Relaxed structures: P63/mmc PdTe(10-11) on Cmcm NbB(010)

3 cells of PdTe(10-11) on 8 of NbB(010), with [01-1-1] along [101]; the film is strained by +1.2% and −2.5% in the plane and +1.2% along its normal. The learned potential PET-MAD placed the film on the substrate, for up to three pairs of terminations. DFT then relaxed up to 6 Å on each side of the interface, with the rest of the substrate held and the rest of the film rigid, and the same atoms of each slab alone.

The interface (48 B, 48 Nb, 24 Pd and 24 Te atoms), relaxed in r2SCAN+rVV10:
144
Lattice="6.3284 6.5845 0 -6.3284 6.5845 0 0 0 38.4" pbc="T T F"
Nb -2.376 3.291 7.434
Nb 0.788 3.291 7.434
Nb -5.54 6.583 7.434
Nb -2.376 6.583 7.434
Nb 0.788 6.583 7.434
Nb 3.952 6.583 7.434
Nb -2.376 9.876 7.434
Nb 0.788 9.876 7.434
B -0.794 1.641 8.171
B -3.958 4.934 8.171
B -0.794 4.934 8.171
B 2.37 4.934 8.171
B -3.958 8.226 8.171
B -0.794 8.226 8.171
B 2.37 8.226 8.171
B -0.794 11.518 8.171
B 0.789 1.645 9.155
B -2.375 4.937 9.155
B 0.789 4.937 9.155
B 3.953 4.937 9.155
B -2.375 8.229 9.155
B 0.789 8.229 9.155
B 3.954 8.229 9.155
B 0.789 11.521 9.155
Nb -0.79 3.29 9.915
Nb 2.374 3.29 9.915
Nb -3.954 6.582 9.915
Nb -0.79 6.582 9.915
Nb 2.374 6.582 9.915
Nb 5.538 6.582 9.915
Nb -0.79 9.874 9.915
Nb 2.374 9.874 9.915
Nb 0.791 1.647 11.732
Nb -2.373 4.939 11.732
Nb 0.791 4.939 11.732
Nb 3.955 4.939 11.732
Nb -2.373 8.231 11.732
Nb 0.791 8.231 11.732
Nb 3.955 8.231 11.732
Nb 0.791 11.524 11.732
B -0.791 3.292 12.486
B 2.373 3.292 12.486
B -3.955 6.584 12.486
B -0.791 6.584 12.486
B 2.373 6.584 12.486
B 5.537 6.584 12.486
B -0.791 9.877 12.486
B 2.373 9.877 12.486
B -2.373 3.292 13.512
B 0.791 3.292 13.512
B -5.537 6.585 13.512
B -2.373 6.585 13.512
B 0.791 6.584 13.512
B 3.955 6.584 13.512
B -2.373 9.877 13.512
B 0.791 9.877 13.512
Nb -0.787 1.646 14.26
Nb -3.957 4.938 14.26
Nb -0.79 4.939 14.261
Nb 2.373 4.94 14.259
Nb -3.957 8.229 14.257
Nb -0.794 8.231 14.258
Nb 2.371 8.23 14.254
Nb -0.79 11.524 14.259
Nb -2.37 3.294 16.095
Nb 0.792 3.295 16.11
Nb -5.529 6.594 16.125
Nb -2.387 6.598 16.111
Nb 0.785 6.585 16.103
Nb 3.959 6.582 16.09
Nb -2.385 9.886 16.106
Nb 0.797 9.884 16.098
B 2.373 8.212 16.829
B -0.778 1.634 16.865
B -0.795 4.941 16.884
B 2.373 4.948 16.907
B -3.957 4.957 16.912
B -3.957 8.244 16.917
B -0.807 8.248 16.867
B -0.794 11.532 16.895
B 0.806 1.65 17.849
B -2.381 4.927 17.836
B 0.796 4.957 17.849
B 3.95 4.978 17.829
B -2.39 8.247 17.825
B 0.77 8.227 17.818
B 3.977 8.22 17.792
B 0.795 11.523 17.857
Nb -0.762 3.269 18.608
Nb -0.864 6.61 18.618
Nb 2.402 6.64 18.646
Nb 2.385 9.809 18.562
Nb -0.861 9.886 18.643
Nb 2.401 3.288 18.738
Nb -3.917 6.639 18.743
Nb 5.542 6.606 18.674
Pd 0.691 5.01 20.16
Pd 0.727 8.332 20.229
Pd 0.89 11.326 20.186
Pd -2.396 4.689 20.307
Pd 3.976 8.388 20.279
Te -2.289 10.143 21.127
Pd -4.255 8.321 21.24
Te -1.796 7.085 21.267
Te 2.354 6.47 21.545
Te 6.17 6.69 21.481
Te -0.235 3.24 21.8
Te 2.208 9.88 21.939
Pd -3.987 5.861 22.654
Pd -0.062 5.683 23.005
Pd 4.286 5.524 23.147
Te -4.205 8.026 24.375
Te -0.041 7.996 24.499
Te 4.197 7.942 24.572
Pd -0.071 3.255 24.668
Pd 2.087 9.829 24.692
Te -2.174 5.056 24.805
Pd -2.122 9.828 24.768
Te 2.079 4.917 24.952
Te -0.033 11.513 24.974
Pd -0.045 0.828 26.218
Pd -2.154 7.412 26.218
Pd 2.065 7.412 26.218
Te -0.043 3.217 27.552
Te -2.153 9.802 27.552
Te 2.066 9.802 27.552
Pd -2.151 5.042 27.806
Pd 2.068 5.042 27.806
Pd -0.042 11.627 27.806
Te -4.263 6.843 27.891
Te -0.044 6.843 27.891
Te 4.175 6.843 27.891
Pd -2.157 2.616 29.325
Pd 2.062 2.616 29.325
Pd -0.047 9.201 29.325
Te -2.153 5.045 30.599
Te 2.066 5.045 30.599
Pd -4.26 6.682 30.606
Pd -0.041 6.682 30.606
Pd 4.178 6.682 30.606
Te -0.043 11.629 30.599
Te -0.043 1.817 31.069
Te -2.152 8.402 31.069
Te 2.067 8.402 31.069

The strained slab of P63/mmc PdTe(10-11) alone (24 Pd and 24 Te atoms), relaxed in r2SCAN+rVV10:
48
Lattice="6.3284 6.5845 0 -6.3284 6.5845 0 0 0 24" pbc="T T F"
Te -0.017 0.293 6.723
Te -2.121 6.877 6.722
Te 2.096 6.881 6.722
Pd -4.233 8.195 7.741
Pd -0.015 8.198 7.746
Pd 4.205 8.199 7.747
Pd 2.095 4.6 7.817
Pd -2.121 4.614 7.857
Pd -0.019 11.195 7.85
Te -0.012 3.174 8.244
Te -2.126 9.757 8.243
Te 2.094 9.764 8.243
Pd -4.238 5.741 9.364
Pd 0.002 5.738 9.361
Pd 4.189 5.737 9.359
Te -4.235 8.061 10.743
Te -0.015 8.059 10.741
Te 4.202 8.058 10.741
Pd -0.013 3.343 10.935
Pd -2.126 9.928 10.935
Pd 2.094 9.928 10.935
Te -2.122 5.139 11.09
Te 2.095 5.139 11.097
Te -0.018 11.724 11.091
Pd -0.017 0.958 12.452
Pd -2.126 7.542 12.452
Pd 2.093 7.542 12.452
Te -0.015 3.347 13.786
Te -2.125 9.931 13.786
Te 2.094 9.931 13.786
Pd -2.123 5.172 14.04
Pd 2.096 5.172 14.04
Pd -0.014 11.756 14.04
Te -4.235 6.972 14.125
Te -0.016 6.972 14.125
Te 4.203 6.972 14.125
Pd -2.129 2.746 15.559
Pd 2.09 2.746 15.559
Pd -0.02 9.33 15.559
Te -2.125 5.174 16.834
Te 2.094 5.174 16.834
Pd -4.232 6.812 16.84
Pd -0.013 6.812 16.84
Pd 4.205 6.812 16.84
Te -0.016 11.759 16.834
Te -0.015 1.947 17.303
Te -2.124 8.531 17.303
Te 2.095 8.531 17.303

The interface (48 B, 48 Nb, 24 Pd and 24 Te atoms), relaxed in r2SCAN+rVV10:
144
Lattice="6.3284 6.5845 0 -6.3284 6.5845 0 0 0 38.4" pbc="T T F"
Nb -2.376 3.291 7.191
Nb 0.788 3.291 7.191
Nb -5.54 6.583 7.191
Nb -2.376 6.583 7.191
Nb 0.788 6.583 7.191
Nb 3.952 6.583 7.191
Nb -2.376 9.876 7.191
Nb 0.788 9.876 7.191
B -0.794 1.641 7.928
B -3.958 4.934 7.928
B -0.794 4.934 7.928
B 2.37 4.934 7.928
B -3.958 8.226 7.928
B -0.794 8.226 7.928
B 2.37 8.226 7.928
B -0.794 11.518 7.928
B 0.789 1.645 8.912
B -2.375 4.937 8.912
B 0.789 4.937 8.912
B 3.953 4.937 8.912
B -2.375 8.229 8.912
B 0.789 8.229 8.912
B 3.954 8.229 8.912
B 0.789 11.521 8.912
Nb -0.79 3.29 9.672
Nb 2.374 3.29 9.672
Nb -3.954 6.582 9.672
Nb -0.79 6.582 9.672
Nb 2.374 6.582 9.672
Nb 5.538 6.582 9.672
Nb -0.79 9.874 9.672
Nb 2.374 9.874 9.672
Nb 0.791 1.647 11.489
Nb -2.373 4.939 11.489
Nb 0.791 4.939 11.489
Nb 3.955 4.939 11.489
Nb -2.373 8.231 11.489
Nb 0.791 8.231 11.489
Nb 3.955 8.231 11.489
Nb 0.791 11.524 11.489
B -0.791 3.292 12.243
B 2.373 3.292 12.243
B -3.955 6.584 12.243
B -0.791 6.584 12.243
B 2.373 6.584 12.243
B 5.537 6.584 12.243
B -0.791 9.877 12.243
B 2.373 9.877 12.243
B -2.373 3.292 13.269
B 0.791 3.292 13.269
B -5.537 6.585 13.269
B -2.373 6.585 13.269
B 0.791 6.584 13.269
B 3.955 6.584 13.269
B -2.373 9.877 13.269
B 0.791 9.877 13.269
Nb -0.794 1.648 14.013
Nb -3.956 4.936 14.024
Nb -0.794 4.938 14.012
Nb 2.376 4.938 14.012
Nb -3.952 8.232 14.013
Nb -0.79 8.235 14.025
Nb 2.372 8.235 14.025
Nb -0.79 11.521 14.024
Nb 0.791 3.295 15.826
Nb -2.374 3.295 15.863
Nb -5.537 6.58 15.852
Nb -2.372 6.589 15.857
Nb 0.791 6.598 15.852
Nb 3.954 6.589 15.857
Nb -2.372 9.88 15.863
Nb 0.791 9.881 15.897
B -0.791 1.658 16.616
B -0.789 4.933 16.609
B 2.371 4.933 16.609
B -3.955 8.243 16.616
B -3.95 4.936 16.681
B -0.796 8.245 16.687
B 2.378 8.245 16.687
B -0.796 11.52 16.681
B 0.791 1.65 17.483
B 0.791 4.939 17.482
B -2.355 4.938 17.582
B 3.938 4.938 17.582
B -2.393 8.24 17.589
B 0.791 8.23 17.62
B 3.975 8.24 17.589
B 0.791 11.53 17.619
Nb -0.746 3.303 18.442
Nb 2.328 3.302 18.442
Nb -3.937 6.598 18.418
Nb -0.802 6.568 18.413
Nb 2.385 6.568 18.413
Nb 5.52 6.598 18.417
Nb -0.805 9.886 18.539
Nb 2.387 9.886 18.539
Te 0.79 1.553 20.279
Te 0.791 5.094 20.346
Te -3.538 5.167 20.832
Te -1.205 8.04 20.763
Te 2.782 8.041 20.764
Te -1.21 11.755 20.831
Pd -1.647 3.355 21.019
Pd -3.097 9.941 21.021
Pd 0.789 9.981 21.033
Pd -3.614 7.51 22.341
Pd 5.173 7.507 22.351
Pd 0.787 7.506 22.569
Te -1.294 3.33 23.74
Te 2.865 3.329 23.739
Te 0.787 10.029 23.81
Pd 0.787 5.139 24.046
Pd -3.428 5.202 24.046
Pd -1.328 11.783 24.048
Te -5.543 6.931 24.182
Te -1.298 6.868 24.275
Te 2.872 6.869 24.275
Pd 0.784 2.736 25.554
Pd -1.325 9.32 25.554
Pd 2.894 9.32 25.554
Te -3.433 5.16 26.829
Te 0.786 5.16 26.829
Te -1.323 11.744 26.829
Pd -5.54 6.925 27.085
Pd -1.321 6.925 27.085
Pd 2.898 6.925 27.085
Te -1.325 2.174 27.255
Te -3.434 8.758 27.255
Te 0.784 8.758 27.255
Pd -1.33 4.551 28.659
Pd 2.889 4.551 28.659
Pd 0.779 11.136 28.659
Te -5.534 6.994 29.949
Te -1.315 6.994 29.949
Te 2.904 6.994 29.949
Pd -1.312 2.162 30.079
Pd -3.421 8.746 30.079
Pd 0.798 8.746 30.079
Te -3.424 3.808 30.507
Te 0.795 3.808 30.507
Te -1.314 10.392 30.507
Pd -3.427 6.266 31.279
Pd 0.792 6.266 31.279
Pd 5.011 6.266 31.279

The strained slab of P63/mmc PdTe(10-11) alone (24 Pd and 24 Te atoms), relaxed in r2SCAN+rVV10:
48
Lattice="6.3284 6.5845 0 -6.3284 6.5845 0 0 0 24" pbc="T T F"
Te 0.781 1.799 6.699
Te -1.329 8.384 6.699
Te 2.89 8.384 6.699
Te -3.438 5.158 7.149
Te 0.78 5.158 7.149
Te -1.329 11.743 7.149
Pd -1.329 3.524 7.168
Pd 2.89 3.524 7.168
Pd 0.78 10.108 7.168
Pd -3.438 7.567 8.444
Pd 0.781 7.567 8.444
Pd 5 7.567 8.444
Te -1.325 3.32 9.883
Te 2.894 3.32 9.883
Te 0.785 9.905 9.883
Pd -3.434 5.141 9.951
Pd 0.785 5.142 9.951
Pd -1.324 11.726 9.951
Te -5.543 6.932 10.254
Te -1.324 6.932 10.254
Te 2.895 6.932 10.254
Pd 0.785 2.788 11.571
Pd -1.324 9.372 11.571
Pd 2.895 9.372 11.571
Te -3.431 5.212 12.847
Te 0.787 5.212 12.847
Te 5.006 5.212 12.847
Pd -5.539 6.977 13.102
Pd -1.32 6.977 13.102
Pd 2.899 6.977 13.102
Te -1.324 2.226 13.272
Te -3.433 8.81 13.272
Te 0.786 8.81 13.272
Pd -1.329 4.604 14.676
Pd 2.89 4.604 14.676
Pd 0.781 11.188 14.676
Te -5.533 7.046 15.967
Te -1.314 7.046 15.967
Te 2.905 7.046 15.967
Pd -1.31 2.214 16.096
Pd -3.42 8.798 16.096
Pd 0.799 8.798 16.096
Te -3.422 3.86 16.524
Te 0.797 3.86 16.524
Te -1.313 10.445 16.524
Pd -3.425 6.318 17.297
Pd 0.794 6.318 17.297
Pd 5.013 6.318 17.297
